Relaxed surfaces of LiPt3 (I4/mmm)

Miller indices refer to the conventional cell with roughly a = 3.9 Å, c = 7.7 Å. A slab's termination, or an adsorbate's site, needn't be the most stable one. Unless it was free, the lattice is the bulk crystal's, which may come from another functional.

A (112) slab (7 Li and 21 Pt atoms), relaxed in r2SCAN:
28
Lattice="4.7425 0 0 0 5.4392 0 0 0 27.588" pbc="T T F"
Li 4.725 0 6.688
Pt 4.689 2.72 7.112
Pt 2.356 1.401 7.192
Pt 2.356 4.039 7.192
Pt 3.206 0 9.297
Li 3.195 2.72 9.33
Pt 0.809 1.355 9.38
Pt 0.809 4.084 9.38
Li 1.62 0 11.543
Pt 3.985 1.356 11.56
Pt 1.624 2.72 11.577
Pt 3.985 4.083 11.56
Pt 0.064 0 13.794
Pt 2.435 1.354 13.794
Li 0.064 2.72 13.794
Pt 2.435 4.085 13.794
Li 3.25 0 16.045
Pt 0.885 1.356 16.028
Pt 3.246 2.72 16.011
Pt 0.885 4.083 16.028
Pt 4.062 1.355 18.208
Pt 4.062 4.084 18.208
Pt 1.664 0 18.291
Li 1.675 2.72 18.258
Pt 2.514 1.401 20.396
Pt 2.514 4.039 20.396
Pt 0.182 2.72 20.476
Li 0.145 0 20.9

A (101) slab (10 Li and 30 Pt atoms), relaxed in r2SCAN:
40
Lattice="4.7425 0 0 -1.6234 7.0314 0 0 0 31.4548" pbc="T T F"
Li -1.594 7.025 7.057
Pt 2.426 1.032 8.18
Pt -0.752 4.539 8.17
Pt 0.027 2.099 8.696
Pt 1.581 5.605 8.69
Pt 2.31 3.191 9.699
Pt -0.852 6.682 9.72
Li 3.223 0.67 10.545
Li 0.028 4.2 10.557
Pt 0.864 1.719 11.464
Pt 2.426 5.237 11.477
Pt 3.213 2.78 12.247
Pt 0.031 6.301 12.268
Pt 3.981 0.342 13.141
Pt 0.793 3.853 13.137
Li 1.632 1.384 13.991
Li 3.19 4.893 13.994
Pt 4.012 2.429 14.88
Pt 0.832 5.942 14.884
Pt 1.623 3.487 15.727
Pt -1.56 7.003 15.727
Pt 2.414 1.033 16.571
Pt -0.765 4.546 16.575
Li 0.057 2.081 17.461
Li 1.615 5.591 17.464
Pt 2.454 3.122 18.318
Pt -0.734 6.633 18.313
Pt 3.215 0.674 19.187
Pt 0.034 4.194 19.208
Pt 0.82 1.738 19.977
Pt 2.383 5.255 19.991
Li 3.218 2.775 20.897
Li 0.024 6.304 20.91
Pt 4.099 0.292 21.735
Pt 0.937 3.784 21.755
Pt 1.665 1.369 22.765
Pt 3.22 4.876 22.759
Pt 3.999 2.436 23.285
Pt 0.82 5.942 23.275
Li -1.525 6.981 24.398

A (213) slab (16 Li and 48 Pt atoms), relaxed in r2SCAN:
64
Lattice="8.6001 0 0 -1.72 9.3278 0 0 0 25.6829" pbc="T T F"
Li 0.081 0.016 7.053
Pt 0.995 2.577 7.669
Pt 0.125 7.219 7.685
Pt 2.61 0.506 7.891
Pt 1.769 5.176 7.892
Li 5.267 0.971 8.146
Li 4.428 5.633 8.089
Pt 3.471 3.05 8.281
Pt 2.602 7.729 8.283
Pt 6.024 3.521 8.988
Pt 5.169 8.185 8.973
Pt 7.7 1.432 9.112
Pt 6.843 6.1 9.139
Pt -0.054 4.048 9.594
Pt -0.901 8.691 9.641
Li 1.715 1.895 10
Li 0.863 6.56 10.014
Pt 2.58 4.438 10.42
Pt 1.733 9.1 10.438
Pt 4.322 2.367 10.69
Pt 3.454 7.031 10.69
Pt 6.042 0.356 11.036
Pt 5.163 5.022 11.033
Li 6.904 2.849 11.385
Li 6.042 7.508 11.392
Pt 0.005 0.721 11.812
Pt -0.861 5.39 11.799
Pt 0.846 3.316 12.12
Pt -0.002 7.981 12.141
Pt 2.579 1.263 12.477
Pt 1.714 5.914 12.48
Li 3.436 3.808 12.838
Li 2.584 8.468 12.845
Pt 5.161 1.686 13.206
Pt 4.306 6.362 13.202
Pt 6.022 4.295 13.542
Pt 5.174 8.96 13.563
Pt 7.735 2.227 13.87
Pt 6.881 6.886 13.884
Li 0.836 0.099 14.298
Li -0.022 4.768 14.291
Pt 1.698 2.593 14.647
Pt 0.857 7.254 14.65
Pt 3.418 0.581 14.992
Pt 2.566 5.245 14.993
Pt 4.287 3.176 15.245
Pt 3.44 7.838 15.263
Li 6.026 1.053 15.683
Li 5.157 5.716 15.669
Pt 6.921 3.585 16.042
Pt 6.074 8.228 16.089
Pt -0.823 6.176 16.544
Pt 0.04 1.516 16.571
Pt 0.851 4.09 16.71
Pt -0.004 8.755 16.695
Pt 3.418 4.546 17.4
Pt 2.549 9.226 17.402
Li 2.473 1.977 17.537
Li 1.592 6.643 17.594
Pt 5.131 2.443 17.792
Pt 4.251 7.1 17.791
Pt 6.745 0.371 18.014
Pt 5.895 5.057 17.998
Li 7.659 2.932 18.63

A (213) slab (8 Li and 24 Pt atoms), relaxed in r2SCAN with the first 12 atoms held:
32
Lattice="4.7425 0 0 1.5595 8.4575 0 0 0 25.3247" pbc="T T F"
Pt 3.183 4.66 10.692
Pt 5.554 5.972 11.05
Li 3.183 7.284 11.409
Pt 3.995 0.138 11.767
Pt 1.623 1.45 12.125
Pt 3.995 2.761 12.483
Li 1.623 4.073 12.841
Pt 3.995 5.385 13.2
Pt 1.623 6.697 13.558
Pt 3.995 8.008 13.916
Li 4.806 0.863 14.274
Pt 2.435 2.174 14.633
Li 4.738 0.081 7.063
Pt 2.389 1.423 7.672
Pt 4.715 2.663 7.861
Li 4.741 5.336 8.157
Pt 2.366 3.952 8.263
Pt 2.372 6.553 8.95
Pt 4.732 7.805 9.101
Pt 0.787 0.67 9.64
Li 3.194 2.033 9.998
Pt 0.821 3.341 10.402
Pt 4.759 3.473 14.996
Pt 2.392 4.803 15.268
Li 4.786 6.119 15.681
Pt 2.461 7.483 16.08
Pt 3.236 0.327 16.532
Pt 0.842 1.6 16.704
Pt 0.852 4.208 17.394
Li 3.207 2.773 17.652
Pt 3.247 5.5 17.783
Pt 5.56 6.732 18.012

A (314) slab (10 Li and 30 Pt atoms), relaxed in r2SCAN:
40
Lattice="4.7425 0 0 -1.6234 11.7556 0 0 0 24.5287" pbc="T T F"
Pt 2.416 1.344 7.337
Li 1.586 8.458 7.524
Pt -0.02 2.533 7.705
Pt 2.381 3.77 8.252
Li -0.004 5.145 8.273
Pt -0.764 9.733 8.34
Pt 1.591 10.919 8.57
Pt 0.814 0.443 9.238
Pt 2.356 6.277 9.232
Pt -0.033 7.492 9.484
Li 3.208 1.683 9.745
Pt 2.296 8.786 10.156
Pt 0.852 2.926 10.306
Pt 3.194 4.211 10.743
Li 0.024 10.071 10.721
Pt 0.744 5.469 11.215
Pt 2.419 11.315 11.283
Li 3.184 6.709 11.713
Pt 1.638 0.846 11.806
Pt 3.97 2.094 12.262
Pt 0.837 7.956 12.267
Pt 3.168 9.204 12.723
Li 1.623 3.341 12.815
Pt 0.764 10.49 13.246
Pt 4.062 4.58 13.314
Pt 1.613 5.838 13.785
Li -1.584 11.735 13.808
Pt -0.788 7.124 14.222
Pt 2.511 1.263 14.373
Li 1.598 8.367 14.783
Pt 0.097 2.558 15.045
Pt 2.451 3.773 15.296
Pt -0.75 9.607 15.291
Pt 1.592 10.886 15.958
Pt 0.828 0.316 16.189
Li 0.068 4.904 16.256
Pt 2.425 6.28 16.276
Pt 0.084 7.516 16.824
Li 3.221 1.592 17.005
Pt 2.39 8.706 17.192

A (314) slab (10 Li and 30 Pt atoms), relaxed in r2SCAN with the first 16 atoms held:
40
Lattice="4.7425 0 0 -1.6234 11.7556 0 0 0 25.0441" pbc="T T F"
Pt 0.812 2.93 10.718
Pt 2.371 8.808 10.718
Pt 3.183 4.189 11.233
Li 0 10.067 11.233
Pt 0.812 5.447 11.749
Pt 2.371 11.325 11.749
Pt 1.623 0.828 12.264
Li 3.183 6.705 12.264
Pt 3.995 2.086 12.78
Pt 0.812 7.964 12.78
Li 1.623 3.344 13.295
Pt 3.183 9.222 13.295
Pt 3.995 4.603 13.811
Pt 0.812 10.48 13.811
Pt 1.623 5.861 14.326
Li -1.56 11.739 14.326
Li 0.033 0.084 7.097
Pt 2.418 1.355 7.831
Pt -0.008 2.567 8.141
Li 1.604 8.397 8.096
Pt 2.402 3.8 8.718
Li 0.018 5.172 8.804
Pt -0.755 9.699 8.818
Pt 1.591 10.887 9.014
Pt 0.816 0.417 9.718
Pt 2.381 6.297 9.758
Pt -0.001 7.495 10.037
Li 3.211 1.684 10.236
Pt -0.761 7.135 14.774
Pt 2.51 1.276 14.873
Li 1.61 8.384 15.319
Pt 0.09 2.558 15.483
Pt 2.434 3.774 15.799
Pt -0.732 9.64 15.849
Pt 1.615 10.924 16.454
Pt 0.84 0.364 16.706
Pt 2.423 6.28 16.809
Li 0.048 4.82 16.917
Pt 0.082 7.508 17.35
Pt 2.386 8.717 17.713

A (113) slab (22 Li and 66 Pt atoms), relaxed in r2SCAN:
88
Lattice="5.4392 0 0 0 22.5341 0 0 0 24.5359" pbc="T T F"
Li 0 22.527 6.985
Pt 2.72 0.348 7.149
Li 0 4.91 7.515
Pt 1.358 2.535 7.679
Pt 4.081 2.535 7.679
Li 2.72 16.014 7.668
Pt 1.34 13.691 7.761
Pt 4.099 13.691 7.761
Pt 2.72 4.759 8.073
Pt 0 15.908 8.108
Li 0 9.424 8.445
Pt 1.39 7.026 8.631
Pt 4.049 7.026 8.631
Pt 1.325 18.204 8.62
Pt 4.114 18.204 8.62
Li 2.72 20.558 8.664
Pt 0 20.487 8.91
Pt 2.72 9.283 8.978
Pt 1.329 0.283 9.419
Pt 4.111 0.283 9.419
Pt 1.367 11.59 9.424
Pt 4.073 11.59 9.424
Pt 0 2.721 9.925
Li 2.72 2.687 9.889
Pt 2.72 13.945 9.974
Li 0 13.963 9.958
Pt 1.357 5.025 10.468
Pt 4.083 5.025 10.468
Pt 1.364 16.278 10.493
Pt 4.075 16.278 10.493
Li 2.72 7.349 10.9
Pt 0 7.363 10.873
Li 0 18.604 10.904
Pt 2.72 18.623 10.858
Pt 1.354 9.655 11.329
Pt 4.085 9.655 11.329
Pt 1.353 20.911 11.334
Pt 4.086 20.911 11.334
Pt 2.72 0.716 11.722
Pt 0 11.969 11.745
Li 0 0.713 11.755
Li 2.72 11.964 11.759
Pt 1.362 3.04 12.261
Pt 4.078 3.04 12.261
Pt 1.358 14.297 12.275
Pt 4.081 14.297 12.275
Li 0 5.372 12.776
Pt 2.72 5.367 12.791
Pt 0 16.62 12.814
Li 2.72 16.624 12.781
Pt 1.365 7.681 13.207
Pt 4.074 7.681 13.207
Pt 1.366 18.959 13.202
Pt 4.073 18.959 13.202
Li 0 9.987 13.635
Li 2.72 21.267 13.632
Pt 2.72 9.973 13.663
Pt 0 21.247 13.678
Pt 1.355 1.059 14.043
Pt 4.084 1.059 14.043
Pt 1.363 12.311 14.068
Pt 4.076 12.311 14.068
Pt 0 3.391 14.562
Li 2.72 3.373 14.578
Li 0 14.649 14.647
Pt 2.72 14.615 14.611
Pt 1.353 5.747 15.112
Pt 4.086 5.747 15.112
Pt 1.391 17.053 15.117
Pt 4.048 17.053 15.117
Pt 0 8.053 15.558
Pt 2.72 19.383 15.625
Pt 1.329 10.31 15.905
Pt 4.11 10.31 15.905
Li 0 19.312 15.872
Pt 1.395 21.667 15.916
Pt 4.044 21.667 15.916
Li 2.72 7.912 16.091
Pt 2.72 1.428 16.428
Pt 0 12.577 16.462
Pt 1.379 3.645 16.775
Pt 4.06 3.645 16.775
Li 0 1.322 16.868
Pt 1.362 14.801 16.857
Pt 4.077 14.801 16.857
Li 2.72 12.426 17.021
Pt 0 16.988 17.387
Li 2.72 17.344 17.551

A (111) slab (16 Li and 48 Pt atoms), relaxed in r2SCAN:
64
Lattice="5.4392 0 0 0 16.4654 0 0 0 24.4877" pbc="T T F"
Li 0 16.424 6.995
Pt 2.72 16.243 7.504
Li 0 11.663 7.835
Pt 1.37 14.026 7.848
Pt 4.07 14.026 7.848
Li 2.72 3.46 7.885
Pt 1.353 5.723 7.892
Pt 4.086 5.723 7.892
Pt 0 3.55 8.446
Pt 2.72 11.802 8.395
Pt 1.344 1.4 9.015
Pt 4.095 1.4 9.015
Pt 1.392 9.655 9.115
Pt 4.048 9.655 9.115
Li 0 7.344 9.482
Pt 2.72 7.368 9.461
Pt 0 15.55 9.603
Li 2.72 15.472 9.788
Pt 1.366 5.055 10.421
Pt 4.073 5.055 10.421
Pt 1.356 13.269 10.395
Pt 4.083 13.269 10.395
Pt 2.72 2.768 10.935
Pt 0 11.007 10.93
Li 0 2.785 11.011
Li 2.72 11.008 10.989
Pt 1.35 0.469 11.582
Pt 4.089 0.469 11.582
Pt 1.366 8.712 11.604
Pt 4.073 8.712 11.604
Pt 0 6.452 12.236
Li 2.72 6.458 12.23
Li 0 14.647 12.258
Pt 2.72 14.652 12.251
Pt 1.369 4.17 12.906
Pt 4.07 4.17 12.906
Pt 1.353 12.393 12.884
Pt 4.086 12.393 12.884
Li 2.72 1.855 13.477
Li 0 10.096 13.498
Pt 0 1.872 13.553
Pt 2.72 10.098 13.557
Pt 1.363 7.835 14.093
Pt 4.076 7.835 14.093
Pt 1.353 16.049 14.066
Pt 4.086 16.049 14.066
Li 0 5.632 14.699
Pt 2.72 5.554 14.885
Pt 0 13.736 15.026
Li 2.72 13.761 15.005
Pt 1.328 11.45 15.373
Pt 4.111 11.45 15.373
Pt 1.375 3.239 15.473
Pt 4.064 3.239 15.473
Pt 2.72 1.089 16.042
Pt 0 9.302 16.093
Li 0 1.18 16.603
Pt 1.35 7.078 16.64
Pt 4.089 7.078 16.64
Pt 1.366 15.382 16.596
Pt 4.073 15.382 16.596
Li 2.72 9.442 16.653
Pt 0 4.861 16.984
Li 2.72 4.681 17.493

A (113) slab (11 Li and 33 Pt atoms), relaxed in r2SCAN with the first 16 atoms held:
44
Lattice="5.4392 0 0 2.7196 11.2671 0 0 0 24.067" pbc="T T F"
Pt 1.36 5.004 10.392
Pt 4.079 5.004 10.392
Li 2.72 7.328 10.861
Pt 5.439 7.328 10.861
Pt 4.079 9.653 11.33
Pt 6.799 9.653 11.33
Pt 2.72 0.71 11.799
Li 5.439 0.71 11.799
Pt 1.36 3.035 12.268
Pt 4.079 3.035 12.268
Pt 2.72 5.359 12.737
Li 5.439 5.359 12.737
Pt 4.079 7.684 13.206
Pt 6.799 7.684 13.206
Pt 2.72 10.008 13.675
Li 5.439 10.008 13.675
Li 5.439 0.003 7.007
Pt 2.72 0.309 7.171
Li 5.439 4.875 7.472
Pt 1.358 2.504 7.678
Pt 4.081 2.504 7.678
Pt 2.72 4.727 8.014
Pt 4.049 6.99 8.59
Pt 6.83 6.99 8.59
Li 5.439 9.313 8.698
Pt 2.72 9.253 8.92
Pt 1.335 0.308 9.455
Pt 4.104 0.308 9.455
Li 2.72 2.672 9.898
Pt 5.439 2.702 9.932
Pt 1.352 1.073 14.093
Pt 4.087 1.073 14.093
Li 2.72 3.389 14.581
Pt 5.439 3.405 14.566
Pt 4.083 5.747 15.085
Pt 6.795 5.747 15.085
Pt 5.439 8.08 15.55
Pt 4.114 10.357 15.923
Pt 6.764 10.357 15.923
Li 2.72 7.95 16.011
Pt 2.72 1.404 16.455
Pt 1.381 3.638 16.774
Pt 4.058 3.638 16.774
Li 5.439 1.307 16.886

A (323) slab (22 Li and 66 Pt atoms), relaxed in r2SCAN:
88
Lattice="8.6703 0 0 -3.4122 13.4409 0 0 0 25.0698" pbc="T T F"
Li 2.676 9.943 7.419
Pt 7.053 1.104 7.545
Li 0.039 3.294 7.473
Pt 1.975 12.575 7.486
Pt 1.053 7.793 7.573
Li -1.478 11.573 7.901
Pt 2.015 5.384 7.968
Pt 4.511 12.087 7.954
Li 4.564 4.898 8.065
Pt 0.956 0.756 8.155
Pt 3.615 7.495 8.156
Pt 2.621 2.815 8.426
Pt 5.286 9.548 8.456
Pt 3.47 0.322 8.764
Pt 5.224 2.419 8.934
Pt 6.081 7.085 8.936
Pt -0.806 9.088 8.948
Pt 0.812 11.154 9.32
Pt 6.851 4.47 9.445
Li -0.019 6.517 9.472
Li 2.676 13.33 9.687
Pt 7.78 1.995 9.887
Pt 0.803 4.074 9.946
Pt 1.726 8.71 9.914
Pt 3.464 10.762 10.037
Pt 2.535 6.144 10.43
Pt 5.189 12.86 10.4
Li 1.694 1.549 10.555
Li 4.324 8.256 10.578
Pt 3.516 3.635 10.784
Pt -2.533 10.35 10.836
Pt 5.159 5.734 11.026
Pt -0.867 12.443 10.977
Pt 4.271 1.074 11.298
Pt -1.742 7.802 11.379
Li 6.034 3.172 11.547
Li -0.007 9.885 11.572
Pt -0.855 5.288 11.825
Pt 1.728 11.993 11.8
Pt 6.891 0.639 12.053
Pt 0.846 7.361 12.093
Pt -0.039 2.75 12.29
Pt 2.564 9.469 12.306
Li 1.706 4.835 12.535
Li 4.335 11.556 12.535
Pt 0.848 0.202 12.763
Pt 3.451 6.921 12.78
Pt 2.566 2.31 12.977
Pt 5.192 9.031 13.017
Pt 4.267 4.383 13.245
Pt -1.728 11.119 13.27
Li 6.048 6.499 13.523
Li 0.007 13.227 13.498
Pt 5.155 1.868 13.691
Pt -0.858 8.596 13.772
Pt 6.923 3.936 14.044
Pt 0.867 10.668 14.092
Pt 2.533 12.762 14.234
Pt -0.104 6.035 14.286
Li 7.758 1.415 14.492
Li 1.718 8.121 14.515
Pt 0.877 3.527 14.64
Pt 3.482 10.251 14.67
Pt 5.206 12.35 15.033
Pt 2.609 5.597 15.124
Pt 1.686 0.961 15.155
Pt 4.302 7.676 15.183
Li 5.994 9.781 15.383
Li 3.431 3.153 15.598
Pt 5.231 5.201 15.624
Pt -0.812 11.958 15.75
Pt 4.219 0.583 16.121
Pt 6.002 2.585 16.134
Pt -1.812 7.251 16.135
Pt -0.058 9.349 16.306
Pt 6.796 0.123 16.614
Pt 0.792 6.855 16.644
Pt -0.203 2.175 16.914
Pt 2.456 8.914 16.914
Li -1.152 4.773 17.005
Pt 1.398 4.286 17.102
Pt 4.16 11.024 17.115
Li 1.478 11.538 17.169
Pt 2.359 1.878 17.497
Pt 5.03 8.567 17.525
Li 3.373 6.377 17.597
Pt -1.975 10.536 17.583
Li -2.676 13.168 17.651

A (215) slab (18 Li and 54 Pt atoms), relaxed in r2SCAN:
72
Lattice="7.2164 0 0 -3.0328 13.8131 0 0 0 24.5981" pbc="T T F"
Pt 1.964 12.047 7.184
Li 4.144 10.485 7.435
Li 2.057 3.653 7.559
Pt 4.666 4.419 7.624
Pt -0.483 11.267 7.617
Pt 1.506 9.605 8.113
Pt -0.59 2.769 8.161
Pt 4.099 1.994 8.284
Pt -1.044 8.835 8.316
Li 0.979 7.003 8.428
Li 6.148 0.241 8.61
Pt 3.61 8.031 8.638
Pt 1.512 1.17 8.652
Pt 0.492 13.328 9.048
Pt 5.621 6.35 9.129
Pt 3.02 5.519 9.328
Pt -2.1 12.429 9.289
Pt 0.48 4.659 9.732
Pt 2.614 11.575 9.718
Li 0.005 10.701 10.023
Li 5.106 3.786 10.052
Pt 2.561 3.014 10.322
Pt 4.643 9.916 10.326
Pt -0.015 2.098 10.627
Pt 2.071 8.985 10.604
Pt 4.561 1.239 10.903
Pt -0.547 8.139 10.894
Li 2.013 0.407 11.139
Li 4.105 7.317 11.138
Pt 1.542 6.482 11.383
Pt 3.638 13.391 11.396
Pt -1.08 5.632 11.705
Pt 1.016 12.534 11.674
Pt -1.569 11.697 12.045
Pt 3.548 4.78 12.068
Li 0.984 3.951 12.295
Li 3.074 10.84 12.303
Pt 0.509 10.01 12.531
Pt 5.626 3.093 12.553
Pt 3.042 2.257 12.924
Pt 5.137 9.159 12.894
Pt 0.42 1.4 13.202
Pt 2.515 8.309 13.215
Li 5.078 0.57 13.459
Li -0.047 7.473 13.46
Pt 4.605 6.651 13.704
Pt -0.504 13.551 13.695
Pt 1.987 5.805 13.994
Pt 4.072 12.693 13.971
Pt -0.585 4.874 14.272
Pt 1.496 11.777 14.276
Li -1.048 11.005 14.546
Li 4.052 4.089 14.575
Pt 1.444 3.216 14.88
Pt 3.578 10.131 14.866
Pt 6.158 2.361 15.309
Pt 1.037 9.271 15.27
Pt -1.563 8.44 15.469
Pt 3.566 1.463 15.55
Pt 2.546 13.62 15.946
Li 0.943 0.737 15.988
Pt 0.447 6.76 15.96
Li 3.079 7.788 16.171
Pt 5.101 5.955 16.282
Pt -0.041 12.797 16.315
Pt -2.569 12.022 16.437
Pt 2.552 5.186 16.485
Pt 4.541 3.524 16.981
Pt -0.609 10.372 16.974
Li 2.001 11.138 17.039
Li -0.087 4.306 17.163
Pt 2.094 2.743 17.414
